Relaxed structures from a DFT study of an O vacancy near the interface of amorphous HfO2 on amorphous InGaZnO4

They can include metastable forms and reference structures, such as a clean host or a free molecule. Learned potentials proposed many of the starting structures, and made any amorphous part.

A periodic cell (Ga40Hf80In40O319Zn40, charge +1, net moment 1 μB), relaxed in HSE06:
519
Lattice="11 11 0 -11 11 0 0 0 26.3517" pbc="T T T"
O -3.178 11.996 0.041
O -4.976 8.369 0.088
O 6.053 8.396 0.115
O 7.896 12.081 0.073
In 1.715 9.309 0.204
In 1.693 20.273 0.25
O 4.372 5.707 0.422
O 4.357 16.7 0.431
O -5.84 11.06 0.459
O 5.146 11.098 0.5
Ga 0.867 4.274 0.699
O -7.582 8.254 0.66
O 3.425 8.284 0.68
Ga 0.846 15.335 0.739
In -1.537 13.089 0.817
In -1.399 2.077 0.928
O -0.581 5.612 0.907
O -0.65 16.534 0.89
Zn -5.809 13.001 0.982
Zn 5.203 13.031 1.02
O 0.186 7.997 1.112
O 0.224 18.888 1.139
O -3.398 9.705 1.503
O 7.65 9.8 1.508
Zn 6.965 7.425 1.578
Zn -4.045 7.479 1.595
O -3.869 5.375 1.724
O -3.779 16.35 1.718
In -6.178 9.533 1.796
In -1.326 9.528 1.829
In 4.863 9.551 1.817
O 0.703 21.259 1.841
In -9.134 11.995 1.886
In 1.914 12.009 1.893
In -1.322 20.472 1.875
O 0.705 2.773 1.964
O 1.836 5.277 1.961
O 0.807 10.257 1.962
Zn -3.764 11.537 2.01
O 0.918 13.883 2.03
O 1.844 16.37 2.013
Zn 7.265 11.601 2.062
Ga -2.036 5.469 2.199
In 3.641 6.55 2.174
O -7.384 13.126 2.186
O 3.632 13.15 2.242
In 3.611 17.609 2.175
O -2.233 7.392 2.295
Ga -1.966 16.453 2.295
O -2.231 18.444 2.253
Ga 0.593 6.667 2.369
O -4.443 13.371 2.379
O 6.539 13.385 2.444
O -1.713 11.704 2.541
Ga 0.626 17.718 2.55
O -1.782 3.648 2.627
O -1.791 14.511 2.639
O 9.227 11.88 2.696
O -5.66 7.723 2.791
O 5.348 7.724 2.765
O -7.824 10.411 2.791
Zn 2.948 3.739 2.928
O 3.208 10.457 2.868
Zn 2.768 14.755 2.875
Zn -4.823 15.207 2.943
Zn 6.124 15.191 2.963
O 1.984 7.648 3.067
O 1.962 18.804 3.155
Ga 1.741 9.403 3.437
O -5.175 10.82 3.369
O 5.863 10.807 3.411
O 4.474 4.893 3.467
O 4.355 15.804 3.462
O -0.556 5.891 3.627
Ga -9.404 9.6 3.563
O -0.621 16.914 3.644
Zn -6.794 11.896 3.685
Zn 4.319 11.972 3.7
In 0.099 3.824 3.774
Zn -3.012 13.381 3.809
Zn 8.13 13.454 3.849
O -0.687 9.186 3.886
In -0.032 14.239 3.899
O -0.697 20.284 3.931
O -9.793 11.602 4.077
O 0.948 12.166 4.2
In -1.875 7.532 4.509
O -3.357 17.005 4.517
In -1.865 18.57 4.522
O 1.981 4.011 4.596
O -3.393 6.022 4.612
In -0.851 11.152 4.553
In 10.187 11.368 4.592
In 5.797 7.219 4.744
In -5.182 7.283 4.798
Ga -4.154 10.405 4.802
O -3.658 8.696 4.943
Ga 6.855 10.385 4.872
O 1.724 15.01 4.868
O 3.719 17.913 4.942
O 3.675 6.907 4.951
O 7.308 8.657 4.995
O -4.266 14.328 5.026
O 6.746 14.319 5.036
O -2.815 11.726 5.129
O -0.788 2.652 5.203
O 2.082 9.522 5.266
O 8.176 11.691 5.254
O -8.928 9.463 5.41
O -7.267 12.666 5.371
O 3.747 12.747 5.372
In 3.606 4.915 5.535
In 3.715 15.916 5.473
Ga -3.728 15.855 5.905
Ga -3.775 4.827 5.956
In 2.023 11.61 6.001
Ga -7.949 8.104 6.13
Ga 2.985 8.119 6.1
In -8.986 11.621 6.075
Zn -5.624 13.216 6.066
Zn 5.431 13.171 6.1
O 5.636 5.657 6.296
O -4.994 11.095 6.3
O 5.974 11.123 6.335
O -5.41 5.612 6.359
O -1.124 7.495 6.481
O -0.006 10.735 6.473
O -1.03 18.514 6.465
O -0.034 21.763 6.496
O -6.179 8.476 6.737
O 4.741 8.519 6.698
Ga 1.293 14.745 6.686
Zn 0.396 19.826 6.781
Ga -0.333 3.071 6.939
Zn 0.29 8.799 6.885
Ga -3.322 11.982 7.07
Ga 7.761 12.007 7.099
O 1.795 7.508 7.338
O 2.909 15.489 7.308
O 1.214 13.048 7.444
O -2.651 15.969 7.398
O 3.282 4.565 7.546
O 0.064 4.789 7.454
O -2.705 4.913 7.459
Ga -6.095 10.169 7.47
Ga 4.869 10.175 7.468
O 1.94 18.629 7.486
O 1.02 1.936 7.591
Ga -1.259 6.098 7.62
O 3.098 10.666 7.638
O -1.927 13.126 7.58
O 0.257 15.944 7.582
Ga -1.171 17.093 7.585
Zn 5.534 7.005 7.717
O -7.85 10.696 7.682
O -4.622 13.272 7.696
O 6.511 13.285 7.72
O -1.776 2.194 7.775
Zn -5.529 6.91 7.82
O -2.546 10.544 7.976
Zn 1.743 5.671 8.084
O 8.456 10.625 8.092
In -0.68 11.595 8.284
Zn 1.86 16.904 8.321
In 10.403 11.408 8.438
O -3.88 7.306 8.732
O 7.151 7.34 8.695
O 0.547 9.589 8.834
In -3.083 14.409 8.82
O 0.574 20.573 8.86
In -3.137 3.452 8.985
O 5.73 10.434 9.036
O -5.247 10.45 9.041
Zn 2.112 13.219 9.124
Zn 2.019 2.276 9.17
Ga 4.227 4.563 9.22
O 4.49 6.466 9.247
In -3.439 9.226 9.243
Ga -8.623 9.991 9.239
Ga 2.339 9.99 9.213
O -0.78 6.726 9.345
In 7.541 9.233 9.281
Zn -5.5 12.46 9.423
O 4.477 17.298 9.36
O -0.78 17.735 9.364
Zn 5.57 12.405 9.458
O -7.09 13.733 9.547
O 4.006 13.722 9.482
Ga 4.295 15.495 9.919
O -7.34 8.909 10.002
O 3.608 8.926 9.995
O -4.902 15.503 9.964
O 2.369 5.444 10.092
Ga -0.13 8.403 10.085
Ga -0.134 19.389 10.102
O 2.174 11.481 10.233
O -3.787 12.97 10.224
O 6.215 15.516 10.244
O 2.329 16.524 10.236
O -8.826 11.474 10.27
O -0.902 11.986 10.306
O 7.23 12.959 10.314
O -0.867 0.935 10.399
In 6.318 6.608 10.528
Ga 3.144 7.16 10.541
O -1.934 3.996 10.641
In -4.622 6.678 10.622
O -1.752 9.092 10.619
O -2.036 14.995 10.582
O -1.757 20.083 10.633
Ga 3.149 18.22 10.677
Ga -1.357 5.735 10.812
Ga -1.403 16.711 10.777
O 1.498 13.777 10.919
O 1.348 2.781 10.952
O 1.369 7.941 11.068
O -4.513 8.834 11.086
O 6.46 8.792 11.09
Ga -6.073 9.907 11.084
Ga 4.896 9.85 11.093
O 1.38 18.993 11.1
O -5.954 11.733 11.28
In -2.66 11.68 11.315
O 5.047 11.679 11.284
In 8.397 11.691 11.406
Zn 0.625 11.651 11.469
Ga 1.699 4.448 11.609
Zn -10.323 11.619 11.568
In 3.395 12.82 11.553
In -7.617 12.886 11.565
Zn -4.225 14.401 11.605
O -2.843 17.456 11.624
O -2.785 6.496 11.655
Ga 1.676 15.433 11.655
Zn 6.875 14.392 11.797
O 3.724 15.047 11.832
O 0.023 5.276 11.925
O -6.419 6.804 11.94
O 4.536 6.756 11.86
O -0.059 16.162 11.922
O 3.454 3.952 12.171
In -1.077 3.289 12.51
O 0.319 10.013 12.533
In -1.236 14.259 12.456
In -2.391 8.505 12.574
In -2.442 19.471 12.555
O 0.25 20.974 12.582
O 4.217 9.443 12.778
O -6.762 9.48 12.764
O -3.081 13.19 12.85
Ga 4.466 5.248 12.878
O 7.977 13.196 12.924
Ga 4.521 16.271 12.933
Ga 1.062 8.371 12.954
O 8.074 10.534 13.039
O -2.906 10.559 12.986
Ga 1.028 19.364 12.986
O -0.157 12.656 13.126
O -4.82 15.535 13.12
O -0.222 1.574 13.198
O -8.376 12.043 13.299
O 6.222 15.579 13.25
O -0.6 7.551 13.382
O 2.727 12.095 13.353
O 2.008 17.738 13.431
O -0.618 18.484 13.357
O 2.009 6.737 13.452
Zn -5.471 8.337 13.49
Zn 5.514 8.288 13.482
O 1.389 14.998 13.539
O 1.112 3.929 13.604
Zn -3.265 16.812 13.701
Zn -3.225 5.875 13.797
O -3.769 7.703 13.846
O 7.214 7.654 13.843
Zn -0.649 10.804 13.936
O -1.618 4.661 14.007
Zn 10.272 10.756 13.978
O -1.588 15.616 13.998
Hf 0.234 5.772 14.14
Zn -7.735 10.359 14.138
Hf 0.225 16.745 14.12
Zn 3.292 10.353 14.166
Hf 1.468 13.184 14.447
Hf 1.431 2.138 14.471
Hf -3.563 11.986 14.605
O 4.268 5.548 14.707
O 1.853 8.895 14.736
Hf 7.434 11.992 14.652
O 4.214 16.484 14.732
O 1.84 19.88 14.744
O -5.334 13.272 15.067
O 5.674 13.283 15.094
Hf 2.993 7.17 15.262
O -6.286 8.207 15.31
O 4.714 8.245 15.322
O -1.99 10.932 15.341
Hf 2.979 18.16 15.261
O 8.97 10.911 15.414
Hf -5.334 15.25 15.39
Hf 5.68 15.255 15.43
O -10.324 11.333 15.524
O 0.699 11.363 15.494
O -3.653 16.198 15.642
O -3.662 5.252 15.746
O -4.882 10.837 15.703
O 6.096 10.852 15.737
O -2.548 13.379 15.695
O 8.452 13.387 15.735
O 1.649 5.698 15.821
O -8.115 13.638 15.838
O 1.635 16.692 15.811
O 0.111 2.804 15.947
O -0.792 6.041 15.929
O 2.892 13.642 15.859
O 0.113 13.841 15.883
O -0.797 17.028 15.905
O -7.632 10.753 16.042
O 3.358 10.759 16.073
Hf -1.802 4.297 16.213
Hf -1.816 15.292 16.188
Hf -6.466 12.277 16.514
Hf 4.533 12.28 16.54
Hf -0.985 1.176 16.594
Hf -0.973 12.194 16.553
Hf -9.699 9.742 16.718
Hf 1.316 9.762 16.712
Hf -5.156 9.044 16.765
Hf 5.841 9.051 16.786
O 7.51 8.048 16.942
O -3.48 8.063 16.93
O 2.406 7.88 17.132
O -0.18 8.277 17.139
O 2.403 18.865 17.129
O -0.194 19.262 17.137
O -5.601 15.287 17.328
O 5.381 15.276 17.358
Hf 0.597 17.413 17.444
Hf 1.765 3.355 17.478
Hf 0.611 6.43 17.452
Hf 1.773 14.357 17.486
O -0.117 15.338 17.646
O -0.116 4.347 17.659
O -0.512 10.627 17.783
O 10.483 10.602 17.819
O -5.899 7.405 17.898
O 5.089 7.416 17.911
O -2.681 4.604 17.982
O -5.152 12.467 18.035
O -2.695 15.638 17.953
Hf -1.953 8.759 18.129
O 5.85 12.467 18.059
Hf -1.961 19.75 18.141
Hf -4.248 6.103 18.151
Hf -4.262 17.115 18.166
O -1.671 1.963 18.317
O -8.733 10.261 18.34
O -1.661 12.988 18.284
O -7.527 13.285 18.251
O 3.473 13.285 18.274
O 2.255 10.263 18.36
O -5.892 9.912 18.51
O 5.101 9.92 18.533
O -3.034 10.408 18.545
O 2.102 16.152 18.547
O 1.035 1.976 18.645
O 2.105 5.151 18.55
O 7.955 10.392 18.571
O 1.033 12.972 18.636
Hf -7.454 8.493 19.003
Hf 3.54 8.502 19.018
Hf -5.786 14.211 19.146
O -2.864 7.183 19.194
Hf 5.221 14.21 19.168
O -2.88 18.187 19.211
Hf -1.171 3.754 19.306
O -0.412 6.137 19.324
Hf -1.178 14.776 19.296
O -0.42 17.123 19.32
Hf -1.328 11.409 19.625
O -5.158 5.285 19.701
O 1.662 7.766 19.686
Hf -4.69 11.244 19.735
Hf 9.664 11.389 19.654
Hf -8.444 11.835 19.669
Hf 2.553 11.84 19.686
O -5.172 16.289 19.702
O 1.66 18.761 19.675
Hf 6.306 11.242 19.763
O -1.011 9.008 19.95
O -1.019 19.967 19.969
O -4.17 13.497 20.165
O 6.833 13.486 20.192
Hf 1.371 5.759 20.37
O -6.45 12.259 20.36
O 4.549 12.261 20.384
Hf 1.373 16.763 20.372
O -2.362 4.747 20.547
O -2.374 15.764 20.538
O -6.748 7.58 20.648
O -8.014 9.905 20.604
O 2.986 9.918 20.623
O -10.476 11.159 20.606
O 0.521 11.18 20.613
O 0.419 4.022 20.721
O 4.255 7.59 20.667
O -1.306 13.192 20.747
O 0.418 15.023 20.716
O -1.296 2.175 20.757
O -6.83 14.816 20.79
O 4.167 14.817 20.798
Hf -1.751 6.652 20.909
O 8.102 11.148 20.936
O -2.896 11.157 20.907
Hf -1.75 17.667 20.915
Hf 0.792 9.124 21.032
Hf 0.801 20.113 21.028
O -5.016 9.903 21.427
O -8.733 12.985 21.371
O 2.265 12.993 21.392
O 5.982 9.907 21.458
Hf 4.661 5.706 21.591
Hf 4.662 16.707 21.591
O 0.151 7.017 21.743
Hf -3.484 14.539 21.734
O 0.154 18.011 21.743
Hf -3.477 3.53 21.754
Hf 0.378 2.215 21.867
O -3.086 7.802 21.858
Hf 0.372 13.228 21.866
O -3.093 18.803 21.873
O 2.538 5.915 21.982
O 2.535 16.92 21.983
Hf -6.825 9.201 22.236
O -4.502 5.191 22.285
Hf 4.176 9.212 22.257
Hf -6.889 13.307 22.308
Hf 4.118 13.319 22.326
O -4.501 16.197 22.286
Hf -3.11 9.757 22.365
Hf 7.895 9.753 22.401
O 2.072 8.67 22.601
O -0.932 9.54 22.561
O 2.067 19.666 22.598
O -0.937 20.535 22.573
O -6.981 11.196 22.825
O -2.067 5.607 22.862
O 4.033 11.215 22.857
O -4.857 13.403 22.868
O 6.154 13.415 22.903
O -2.054 16.611 22.868
O -5.92 7.363 23.079
O 5.08 7.374 23.103
O -2.283 2.852 23.245
O 4.137 4.264 23.209
O 4.13 15.264 23.212
O -2.324 13.891 23.259
O 0.592 0.787 23.444
Hf 1.527 6.944 23.439
O 0.394 3.365 23.522
O 0.583 11.808 23.458
O 0.373 14.371 23.535
Hf 1.509 17.945 23.45
Hf -3.765 6.703 23.559
Hf -3.754 17.698 23.566
O -2.509 11.104 23.991
O 8.504 11.073 24.042
O -3.757 8.745 24.091
O 7.259 8.732 24.128
Hf -1.326 4.397 24.33
O -7.764 13.075 24.279
O 3.239 13.098 24.317
Hf -0.628 10.405 24.354
Hf -1.328 15.394 24.361
Hf -0.601 21.378 24.372
O -7.049 9.234 24.484
O 3.952 9.258 24.515
O 0.084 6.008 24.587
O -4.909 11.274 24.555
O 6.117 11.299 24.608
Hf -3.727 12.956 24.552
Hf 7.316 12.986 24.585
O 0.079 16.994 24.611
O 2.948 6.335 24.701
O 2.933 17.315 24.692
O -5.124 5.831 24.884
O 0.6 8.624 24.879
Hf -6.905 11.202 24.852
Hf 4.124 11.229 24.88
O -5.111 16.821 24.896
O 0.602 19.591 24.899
Hf 1.186 2.036 24.982
Hf 1.182 13.049 25.005
Hf 3.991 4.34 25.165
Hf 3.963 15.336 25.173
O -2.514 6.37 25.258
Hf -6.44 7.395 25.297
Hf 4.579 7.412 25.312
O -2.518 17.278 25.27
O -2.825 3.649 25.537
O -2.768 14.526 25.628
O -5.458 14.052 25.73
Hf -0.853 7.268 25.842
Hf -3.762 9.976 25.762
Hf 7.294 10.008 25.788
O 5.526 14.069 25.764
O -0.205 0.777 25.913
O -0.302 3.317 25.926
O -1.713 9.241 25.885
O -0.21 11.758 25.937
Hf -0.861 18.227 25.899
O -1.692 20.206 25.906
O 2.244 3.654 25.977
O -0.27 14.286 25.962
O 2.218 14.694 26.002
O -8.64 11.334 26.108
O 2.36 11.355 26.134
Zn -4.125 15.798 26.243
Zn -4.226 4.79 26.265
